Relaxed crystal structures

NiSb2O6 (P-31m), relaxed in r2SCAN+U:
{"group": "P-31m", "cell": {"a": 5.174, "c": 4.44}, "sites": [["Ni", "1a", 0, 0, 0], ["Sb", "2d", "1/3", "2/3", 0.5], ["O", "6k", 0.3493, 0, 0.2611]]}

NiMo2O7 (P21), relaxed in r2SCAN+U:
{"group": "P2_1", "cell": {"a": 5.178, "b": 7.952, "c": 8.263, "beta": 103.25}, "sites": [["Ni", "2a", 0.2271, 0.25, 0.2421], ["Mo", "2a", 0.2179, 1.0092, 0.6191], ["Mo", "2a", 0.5875, 0.0767, 0.0067], ["O", "2a", 0.3896, 0.0523, 0.1483], ["O", "2a", 0.8671, 0.1958, 0.0905], ["O", "2a", 0.6782, 0.8732, 0.9603], ["O", "2a", 0.4062, 0.8295, 0.6153], ["O", "2a", 0.9193, 0.9563, 0.6708], ["O", "2a", 0.1533, 0.1145, 0.4299], ["O", "2a", 0.4068, 0.1461, 0.7908]]}
